Relaxed structures: Fm-3m ThN(111) on Pnma NiSi(111)

10 cells of ThN(111) on 3 of NiSi(111), with [1-21] along [1-10]; the film is strained by +2.9% and −4.0% in the plane and +0.6% along its normal. The learned potential PET-MAD placed the film on the substrate, for up to three pairs of terminations. DFT then relaxed up to 6 Å on each side of the interface, with the rest of the substrate held and the rest of the film rigid, and the same atoms of each slab alone.

The interface (40 N, 60 Ni, 60 Si and 40 Th atoms), relaxed in r2SCAN+rVV10:
200
Lattice="6.0976 0 0 0.6468 18.679 0 0 0 36" pbc="T T F"
Si 3.081 2.707 6.548
Si 1.264 8.934 6.548
Si 5.545 15.16 6.548
Si 0.781 0.235 6.729
Ni 4.714 1.145 6.74
Si 1.303 5.717 6.717
Si 5.062 6.461 6.729
Ni 2.897 7.371 6.74
Si 5.584 11.943 6.717
Si 3.245 12.688 6.729
Ni 1.08 13.597 6.74
Si 3.767 18.17 6.717
Ni 3.524 4.868 6.99
Ni 1.707 11.094 6.99
Ni 5.988 17.32 6.99
Si 5.37 3.432 7.119
Si 3.553 9.659 7.119
Si 1.736 15.885 7.119
Ni 1.428 3.71 7.857
Ni 5.708 9.936 7.857
Ni 3.891 16.163 7.857
Ni 2.388 1.226 8.177
Ni 0.571 7.452 8.177
Ni 4.851 13.678 8.177
Si 4.646 1.576 8.921
Si 2.829 7.802 8.921
Si 1.012 14.028 8.921
Ni 0.241 0.023 9.089
Ni 4.521 6.249 9.089
Ni 2.704 12.476 9.089
Si 3.125 4.47 9.236
Si 1.308 10.696 9.236
Si 5.589 16.923 9.236
Si 0.68 5.456 9.271
Si 4.961 11.682 9.271
Si 3.144 17.908 9.271
Ni 5.377 3.718 9.487
Ni 3.56 9.944 9.487
Ni 1.743 16.171 9.487
Si 0.983 2.192 9.634
Si 5.264 8.418 9.634
Si 3.447 14.644 9.634
Ni 3.217 2.489 10.407
Ni 1.4 8.715 10.407
Ni 5.681 14.942 10.407
Ni 4.185 0.007 10.641
Ni 2.368 6.234 10.641
Ni 0.551 12.46 10.641
Si 0.335 0.31 11.369
Si 4.616 6.536 11.369
Si 2.799 12.763 11.369
Ni 0.227 5.009 11.58
Ni 4.508 11.235 11.58
Ni 2.691 17.462 11.58
Si 4.916 3.246 11.723
Si 3.099 9.472 11.723
Si 1.282 15.698 11.723
Si 2.475 4.249 11.783
Si 0.658 10.475 11.783
Si 4.939 16.702 11.783
Ni 1.067 2.486 11.926
Ni 5.347 8.712 11.926
Ni 3.53 14.939 11.926
Si 2.776 0.959 12.137
Si 0.959 7.185 12.137
Si 5.239 13.411 12.137
Ni 3.197 7.486 12.838
Ni 5.033 1.274 12.852
Ni 1.394 13.719 12.858
Ni 4.179 5.01 13.112
Ni 2.358 11.246 13.118
Ni 6.656 17.458 13.11
Si 0.317 5.301 13.887
Si 4.577 11.553 13.907
Si 2.808 17.734 13.872
Ni 6.29 10.013 14.028
Ni 2.047 3.799 14.055
Ni 4.533 16.219 14.079
Si 0.637 2.023 14.239
Si 4.886 8.234 14.231
Si 2.447 9.244 14.224
Si 4.305 3.04 14.313
Si 3.096 14.429 14.284
Si 0.696 15.47 14.265
Ni 2.906 1.27 14.405
Ni 1.039 7.478 14.408
Ni 5.333 13.71 14.412
Si 2.806 6.011 14.614
Si 0.983 12.225 14.637
Si 5.268 18.435 14.59
Ni 0.764 0.018 15.354
Ni 5.039 6.252 15.395
Ni 3.194 12.455 15.483
Ni 6.013 3.748 15.64
Ni 4.103 9.968 15.591
Ni 2.411 16.194 15.63
Si 2.249 4.211 16.299
Si 6.37 10.447 16.257
Si 4.709 16.688 16.325
Ni 1.97 8.848 16.461
Ni 6.287 15.067 16.478
Si 2.443 0.932 16.681
Ni 3.921 2.655 16.65
Si 6.078 1.732 16.815
Si 0.634 7.093 16.769
Si 4.186 8.017 16.782
Si 4.838 13.368 16.798
Ni 4.654 0.107 16.88
Ni 2.831 6.336 16.913
Ni 0.927 12.535 16.947
Si 2.288 14.266 16.945
Si 4.574 4.827 17.246
Si 1.026 17.138 17.189
Si 2.539 10.887 17.254
Ni 4.724 11.325 17.553
Ni 0.682 5.075 17.658
Ni 3.187 17.631 17.661
Ni 1.62 2.741 17.822
Ni 5.878 8.928 17.805
Ni 4.062 15.223 17.815
Th 2.65 8.76 19.535
Th 5.506 3.151 19.633
Th 5.582 6.804 19.65
Th 5.991 14.297 19.592
Th 2.511 4.973 19.688
Th 2.936 12.623 19.658
Th 5.937 18.034 19.715
Th 2.413 1.183 19.752
Th 5.912 10.686 19.79
Th 2.815 16.215 19.903
N 0.38 1.256 21.104
N 3.622 6.962 21.133
N 3.768 10.516 21.084
N 0.895 12.542 21.143
N 0.725 16.17 21.145
N 3.48 3.107 21.163
N 0.493 4.951 21.17
N 0.696 8.709 21.165
N 3.993 14.345 21.249
N 4.028 18.079 21.238
Th 1.437 3.112 22.642
Th 4.543 4.98 22.629
Th 1.573 6.856 22.603
Th 4.71 8.724 22.626
Th 1.748 10.59 22.635
Th 4.865 12.432 22.641
Th 4.44 1.257 22.661
Th 1.849 14.311 22.655
Th 4.939 16.172 22.681
Th 1.929 18.057 22.68
N 2.409 1.242 24.21
N 5.505 3.147 24.21
N 2.521 4.984 24.209
N 5.644 6.856 24.208
N 2.663 8.702 24.181
N 5.797 10.58 24.221
N 2.82 12.489 24.199
N 5.893 14.303 24.195
N 6.028 18.066 24.238
N 2.91 16.194 24.261
Th 0.352 1.241 25.67
Th 3.465 3.109 25.67
Th 0.481 4.977 25.67
Th 3.594 6.845 25.67
Th 0.61 8.712 25.67
Th 3.724 10.58 25.67
Th 0.74 12.448 25.67
Th 3.853 14.316 25.67
Th 0.869 16.184 25.67
Th 3.982 18.052 25.67
N 4.38 1.21 26.925
N 1.396 3.078 26.925
N 4.509 4.946 26.925
N 1.525 6.814 26.925
N 4.639 8.682 26.925
N 1.655 10.55 26.925
N 4.768 12.418 26.925
N 1.784 14.286 26.925
N 4.897 16.153 26.925
N 1.913 18.021 26.925
Th 2.486 1.343 28.814
Th 5.6 3.211 28.814
Th 2.616 5.079 28.814
Th 5.729 6.947 28.814
Th 2.745 8.815 28.814
Th 5.858 10.683 28.814
Th 2.874 12.551 28.814
Th 5.988 14.418 28.814
Th 3.004 16.286 28.814
Th 6.117 18.154 28.814
N 0.384 1.305 29.591
N 3.497 3.173 29.591
N 0.513 5.04 29.591
N 3.627 6.908 29.591
N 0.642 8.776 29.591
N 3.756 10.644 29.591
N 0.772 12.512 29.591
N 3.885 14.38 29.591
N 0.901 16.248 29.591
N 4.015 18.116 29.591

The strained slab of Fm-3m ThN(111) alone (40 N and 40 Th atoms), relaxed in r2SCAN+rVV10:
80
Lattice="6.0976 0 0 0.6468 18.679 0 0 0 23.04" pbc="T T F"
Th 2.405 1.25 6.572
Th 5.518 3.118 6.572
Th 2.534 4.986 6.571
Th 5.647 6.853 6.572
Th 2.663 8.722 6.572
Th 5.777 10.59 6.572
Th 2.793 12.458 6.572
Th 5.906 14.326 6.571
Th 2.922 16.193 6.572
Th 6.035 18.061 6.572
N 0.437 1.301 7.975
N 3.551 3.17 7.975
N 0.566 5.037 7.975
N 3.68 6.904 7.975
N 0.696 8.773 7.975
N 3.81 10.641 7.975
N 0.825 12.509 7.975
N 3.939 14.376 7.975
N 0.955 16.245 7.976
N 4.068 18.112 7.975
Th 4.473 1.282 9.469
Th 1.489 3.15 9.469
Th 4.603 5.018 9.47
Th 1.619 6.886 9.469
Th 4.732 8.754 9.469
Th 1.748 10.622 9.469
Th 4.862 12.49 9.469
Th 1.877 14.358 9.469
Th 4.991 16.225 9.469
Th 2.007 18.093 9.47
N 2.436 1.284 11.014
N 5.55 3.152 11.014
N 2.566 5.02 11.014
N 5.679 6.888 11.014
N 2.695 8.755 11.014
N 5.809 10.623 11.014
N 2.825 12.491 11.014
N 5.938 14.359 11.014
N 2.954 16.227 11.014
N 6.067 18.095 11.014
Th 0.387 1.277 12.484
Th 3.501 3.145 12.484
Th 0.517 5.013 12.484
Th 3.63 6.88 12.484
Th 0.646 8.748 12.484
Th 3.759 10.616 12.484
Th 0.775 12.484 12.484
Th 3.889 14.352 12.484
Th 0.905 16.22 12.484
Th 4.018 18.088 12.484
N 4.415 1.246 13.739
N 1.431 3.114 13.739
N 4.545 4.982 13.739
N 1.561 6.85 13.739
N 4.674 8.718 13.739
N 1.69 10.586 13.739
N 4.803 12.454 13.739
N 1.819 14.322 13.739
N 4.933 16.189 13.739
N 1.949 18.057 13.739
Th 2.522 1.379 15.628
Th 5.635 3.247 15.628
Th 2.651 5.115 15.628
Th 5.765 6.983 15.628
Th 2.781 8.851 15.628
Th 5.894 10.719 15.628
Th 2.91 12.587 15.628
Th 6.023 14.454 15.628
Th 3.039 16.322 15.628
Th 6.153 18.19 15.628
N 0.419 1.341 16.405
N 3.533 3.209 16.405
N 0.549 5.077 16.405
N 3.662 6.944 16.405
N 0.678 8.812 16.405
N 3.792 10.68 16.405
N 0.808 12.548 16.405
N 3.921 14.416 16.405
N 0.937 16.284 16.405
N 4.05 18.152 16.405

The interface (40 N, 60 Ni, 60 Si and 40 Th atoms), relaxed in r2SCAN+rVV10:
200
Lattice="6.0976 0 0 0.6468 18.679 0 0 0 38.4" pbc="T T F"
Ni 2.74 0.942 7.66
Ni 0.923 7.168 7.66
Ni 5.203 13.395 7.66
Si 4.907 1.406 7.95
Si 3.09 7.633 7.95
Si 1.273 13.859 7.95
Si 0.888 5.046 8.136
Si 5.169 11.272 8.136
Si 3.352 17.498 8.136
Si 3.219 4.424 8.278
Ni 4.796 6.068 8.269
Si 1.402 10.65 8.278
Ni 2.979 12.294 8.269
Si 5.683 16.877 8.278
Ni 1.162 18.521 8.269
Ni 5.401 3.553 8.531
Ni 3.584 9.779 8.531
Ni 1.767 16.006 8.531
Si 1.106 2.139 8.606
Si 5.387 8.365 8.606
Si 3.57 14.591 8.606
Ni 3.313 2.45 9.467
Ni 1.496 8.677 9.467
Ni 5.777 14.903 9.467
Ni 2.422 6.186 9.677
Ni 0.605 12.412 9.677
Ni 4.886 18.639 9.677
Si 0.356 0.308 10.428
Si 4.637 6.534 10.428
Si 2.82 12.761 10.428
Ni 0.259 5 10.574
Ni 4.54 11.226 10.574
Ni 2.723 17.453 10.574
Si 4.959 3.247 10.786
Si 2.502 4.207 10.79
Si 3.142 9.473 10.786
Si 0.685 10.433 10.79
Si 1.325 15.7 10.786
Si 4.966 16.66 10.79
Ni 1.093 2.459 10.958
Ni 5.373 8.685 10.958
Ni 3.556 14.911 10.958
Si 2.802 0.918 11.148
Si 0.985 7.145 11.148
Si 5.266 13.371 11.148
Ni 5.034 1.245 11.902
Ni 3.217 7.471 11.902
Ni 1.4 13.697 11.902
Ni 4.192 4.991 12.165
Ni 2.376 11.217 12.165
Ni 6.656 17.443 12.165
Si 0.335 5.287 12.873
Si 4.616 11.514 12.873
Si 2.799 17.74 12.873
Ni 2.044 3.76 13.084
Ni 6.324 9.986 13.084
Ni 4.508 16.212 13.084
Si 0.635 1.997 13.227
Si 4.916 8.223 13.227
Si 3.099 14.449 13.227
Si 4.292 3 13.287
Si 2.475 9.226 13.287
Si 0.658 15.453 13.287
Ni 2.884 1.237 13.43
Ni 1.067 7.463 13.43
Ni 5.347 13.69 13.43
Si 2.776 5.936 13.641
Si 0.959 12.162 13.641
Si 5.239 18.388 13.641
Ni 0.765 0.03 14.37
Ni 5.015 6.236 14.365
Ni 3.2 12.466 14.353
Ni 5.993 3.775 14.637
Ni 4.159 10.015 14.62
Ni 2.359 16.223 14.611
Si 2.134 4.068 15.415
Si 6.359 10.336 15.411
Si 4.616 16.503 15.371
Ni 1.977 8.771 15.508
Ni 3.87 2.559 15.619
Ni 6.33 14.975 15.64
Si 4.252 8.006 15.698
Si 2.476 14.218 15.695
Si 2.446 0.791 15.771
Si 6.145 1.807 15.807
Si 0.58 7.006 15.766
Si 4.868 13.219 15.778
Ni 4.737 0.053 15.855
Ni 2.856 6.248 15.907
Ni 1 12.473 15.904
Si 2.736 10.967 16.112
Si 0.956 17.169 16.105
Si 4.616 4.745 16.17
Ni 3.191 17.456 16.853
Ni 0.778 5.068 16.955
Ni 4.929 11.276 16.971
Ni 5.878 8.772 17.094
Ni 4.127 14.971 17.103
Ni 1.727 2.498 17.174
Si 1.981 9.159 17.74
Si 3.978 2.839 17.945
Ni 3.775 7.677 17.927
Ni 1.885 13.86 17.866
Si 6.333 15.373 17.948
Si 4.889 18.534 18.03
Ni 5.774 1.439 18.194
Si 2.44 6.03 18.266
Si 6.447 12.365 18.331
Si 1.892 0.447 18.445
Ni 4.64 5.18 18.422
Si 6.118 6.891 18.401
Ni 2.584 11.34 18.361
Ni 0.924 17.575 18.357
Si 4.008 13.068 18.452
Si 2.673 15.87 18.604
Si 0.224 3.619 18.687
Si 4.234 9.712 18.665
Ni 6.425 10.266 18.924
Ni 2.427 3.967 19.04
Ni 4.786 16.552 18.99
Th 4.176 0.118 20.938
Th 4.522 7.571 20.93
Th 1.634 9.323 20.903
Th 1.758 13.155 20.902
Th 1.256 1.962 20.978
Th 1.264 5.596 21.015
Th 4.694 11.375 21.013
Th 4.748 14.92 20.988
Th 4.306 3.757 21.05
Th 1.679 16.93 21.074
N 5.334 1.91 22.448
N 5.358 5.663 22.436
N 2.494 7.506 22.397
N 5.652 9.392 22.368
N 2.558 11.227 22.351
N 5.824 13.157 22.449
N 2.754 15.035 22.417
N 5.754 16.941 22.449
N 2.226 0.041 22.467
N 2.285 3.812 22.523
Th 0.148 0.064 23.949
Th 3.253 1.92 23.939
Th 3.373 5.679 23.937
Th 0.418 7.54 23.915
Th 3.555 9.408 23.923
Th 0.576 11.249 23.911
Th 3.679 13.123 23.939
Th 0.684 14.995 23.927
Th 3.78 16.863 23.942
Th 0.253 3.793 23.955
N 4.205 0.047 25.486
N 1.23 1.93 25.493
N 4.313 3.792 25.503
N 1.344 5.665 25.506
N 4.477 7.534 25.48
N 1.499 9.375 25.468
N 4.611 11.278 25.497
N 1.617 13.134 25.473
N 4.738 14.978 25.484
N 1.741 16.865 25.515
Th 2.163 0.051 26.954
Th 5.277 1.919 26.954
Th 2.292 3.787 26.954
Th 5.406 5.655 26.954
Th 2.422 7.522 26.954
Th 5.535 9.39 26.954
Th 2.551 11.258 26.954
Th 5.665 13.126 26.954
Th 2.68 14.994 26.954
Th 5.794 16.862 26.954
N 0.094 0.02 28.209
N 3.207 1.888 28.209
N 0.223 3.756 28.209
N 3.336 5.624 28.209
N 0.352 7.492 28.209
N 3.466 9.36 28.209
N 0.482 11.228 28.209
N 3.595 13.096 28.209
N 0.611 14.964 28.209
N 3.725 16.831 28.209
Th 4.298 0.153 30.097
Th 1.314 2.021 30.097
Th 4.427 3.889 30.097
Th 1.443 5.757 30.097
Th 4.556 7.625 30.097
Th 1.572 9.493 30.097
Th 4.686 11.361 30.097
Th 1.702 13.228 30.097
Th 4.815 15.096 30.097
Th 1.831 16.964 30.097
N 2.195 0.115 30.874
N 5.309 1.983 30.874
N 2.325 3.851 30.874
N 5.438 5.718 30.874
N 2.454 7.586 30.874
N 5.567 9.454 30.874
N 2.583 11.322 30.874
N 5.697 13.19 30.874
N 2.713 15.058 30.874
N 5.826 16.926 30.874

The interface (40 N, 60 Ni, 60 Si and 40 Th atoms), relaxed in r2SCAN+rVV10:
200
Lattice="6.0976 0 0 0.6468 18.679 0 0 0 38.4" pbc="T T F"
Ni 1.601 3.507 7.495
Ni 5.882 9.733 7.495
Ni 4.065 15.959 7.495
Ni 2.669 1.095 7.891
Ni 0.852 7.321 7.891
Ni 5.133 13.548 7.891
Si 4.823 1.474 8.255
Si 3.006 7.7 8.255
Si 1.189 13.927 8.255
Si 3.239 4.412 8.609
Si 0.762 5.252 8.555
Ni 4.702 6.112 8.623
Si 1.422 10.638 8.609
Si 5.043 11.479 8.555
Ni 2.885 12.338 8.623
Si 5.703 16.864 8.609
Si 3.226 17.705 8.555
Ni 1.069 18.565 8.623
Ni 5.396 3.598 8.911
Ni 3.579 9.825 8.911
Ni 1.762 16.051 8.911
Si 1.026 2.068 9.047
Si 5.306 8.295 9.047
Si 3.49 14.521 9.047
Ni 3.312 2.448 9.847
Ni 1.495 8.675 9.847
Ni 5.776 14.901 9.847
Ni 2.393 6.184 9.976
Ni 0.576 12.41 9.976
Ni 4.857 18.637 9.976
Si 0.337 0.284 10.812
Si 4.617 6.51 10.812
Si 2.801 12.736 10.812
Ni 0.26 5.004 10.951
Ni 4.541 11.231 10.951
Ni 2.724 17.457 10.951
Si 4.96 3.248 11.148
Si 2.504 4.221 11.14
Si 3.143 9.474 11.148
Si 0.687 10.447 11.14
Si 1.326 15.7 11.148
Si 4.968 16.673 11.14
Ni 1.095 2.46 11.32
Ni 5.375 8.686 11.32
Ni 3.558 14.913 11.32
Si 2.808 0.916 11.511
Si 0.991 7.143 11.511
Si 5.272 13.369 11.511
Ni 5.029 1.246 12.266
Ni 3.212 7.473 12.266
Ni 1.395 13.699 12.266
Ni 4.19 4.987 12.534
Ni 2.373 11.213 12.534
Ni 6.654 17.44 12.534
Si 0.335 5.287 13.24
Si 4.616 11.514 13.24
Si 2.799 17.74 13.24
Ni 2.044 3.76 13.451
Ni 6.324 9.986 13.451
Ni 4.508 16.212 13.451
Si 0.635 1.997 13.594
Si 4.916 8.223 13.594
Si 3.099 14.449 13.594
Si 4.292 3 13.654
Si 2.475 9.226 13.654
Si 0.658 15.453 13.654
Ni 2.884 1.237 13.797
Ni 1.067 7.463 13.797
Ni 5.347 13.69 13.797
Si 2.765 5.919 14.036
Si 0.95 12.162 14.022
Si 5.247 18.383 14.02
Ni 5.022 6.234 14.724
Ni 3.205 12.471 14.725
Ni 0.772 0.028 14.761
Ni 6.016 3.769 14.982
Ni 4.179 10.018 14.967
Ni 2.353 16.207 14.957
Si 6.418 10.326 15.731
Si 4.62 16.462 15.724
Si 2.135 4.057 15.817
Ni 2.046 8.759 15.909
Ni 3.889 2.562 15.994
Si 4.301 8.009 16.033
Ni 6.35 14.96 16.047
Si 2.454 0.839 16.133
Si 0.635 7.003 16.118
Si 4.885 13.24 16.137
Si 2.489 14.222 16.118
Si 6.141 1.811 16.207
Ni 4.735 0.022 16.276
Ni 2.898 6.215 16.31
Ni 1.036 12.458 16.301
Si 0.917 17.107 16.442
Si 4.666 4.729 16.505
Si 2.768 10.943 16.477
Ni 3.149 17.472 17.084
Ni 5.003 11.269 17.279
Ni 0.848 5.125 17.373
Ni 5.984 8.821 17.422
Ni 4.175 14.995 17.529
Ni 1.734 2.514 17.638
Ni 3.841 7.635 18.199
Si 2.095 9.131 18.163
Si 3.936 2.924 18.295
Ni 1.978 13.784 18.325
Si 4.831 18.227 18.438
Ni 5.669 1.403 18.525
Si 6.311 15.278 18.573
Ni 0.857 17.609 18.625
Ni 4.73 5.244 18.677
Ni 2.793 11.29 18.721
Si 0.6 11.861 18.651
Si 4.218 13.07 18.74
Si 1.884 0.444 18.765
Si 2.571 5.86 18.763
Si 6.128 7.031 18.758
Si 2.625 16.026 18.825
Si 0.205 3.635 18.985
Si 4.483 9.669 18.951
Th 1.057 9.484 20.971
Th 4.022 7.534 21.093
Th 1.333 13.268 21.123
Th 4.386 15.154 21.057
Th 3.881 0.221 21.214
Th 0.9 1.939 21.231
Th 3.903 3.863 21.163
Th 0.863 5.648 21.227
Th 4.294 11.454 21.256
Th 1.381 17.035 21.277
N 2.021 7.704 22.543
N 5.214 9.451 22.59
N 2.179 11.323 22.566
N 5.392 13.373 22.616
N 2.37 15.141 22.607
N 5.409 16.966 22.647
N 1.878 0.144 22.73
N 4.962 2.037 22.655
N 1.91 3.86 22.668
N 4.942 5.738 22.674
Th 2.884 2.021 24.142
Th 5.964 3.875 24.141
Th 2.946 5.772 24.116
Th 6.099 7.639 24.081
Th 3.12 9.499 24.078
Th 6.264 11.361 24.089
Th 3.28 13.235 24.112
Th 6.393 15.098 24.129
Th 3.4 16.951 24.143
Th 5.87 0.146 24.174
N 1.085 9.493 25.644
N 3.829 0.155 25.698
N 0.847 2.042 25.687
N 3.932 3.922 25.676
N 0.941 5.771 25.701
N 4.079 7.637 25.661
N 4.228 11.371 25.682
N 1.229 13.225 25.662
N 4.351 15.08 25.675
N 1.363 16.961 25.717
Th 1.77 0.152 27.142
Th 4.883 2.019 27.142
Th 1.899 3.887 27.142
Th 5.012 5.755 27.142
Th 2.028 7.623 27.142
Th 5.142 9.491 27.142
Th 2.158 11.359 27.142
Th 5.271 13.227 27.142
Th 2.287 15.095 27.142
Th 5.4 16.963 27.142
N 5.798 0.121 28.397
N 2.814 1.989 28.397
N 5.927 3.857 28.397
N 2.943 5.725 28.397
N 6.057 7.593 28.397
N 3.072 9.461 28.397
N 6.186 11.328 28.397
N 3.202 13.196 28.397
N 6.315 15.064 28.397
N 3.331 16.932 28.397
Th 3.904 0.254 30.286
Th 0.92 2.122 30.286
Th 4.034 3.99 30.286
Th 1.05 5.858 30.286
Th 4.163 7.726 30.286
Th 1.179 9.593 30.286
Th 4.292 11.461 30.286
Th 1.308 13.329 30.286
Th 4.422 15.197 30.286
Th 1.438 17.065 30.286
N 1.802 0.215 31.063
N 4.915 2.083 31.063
N 1.931 3.951 31.063
N 5.045 5.819 31.063
N 2.06 7.687 31.063
N 5.174 9.555 31.063
N 2.19 11.423 31.063
N 5.303 13.291 31.063
N 2.319 15.159 31.063
N 5.433 17.027 31.063
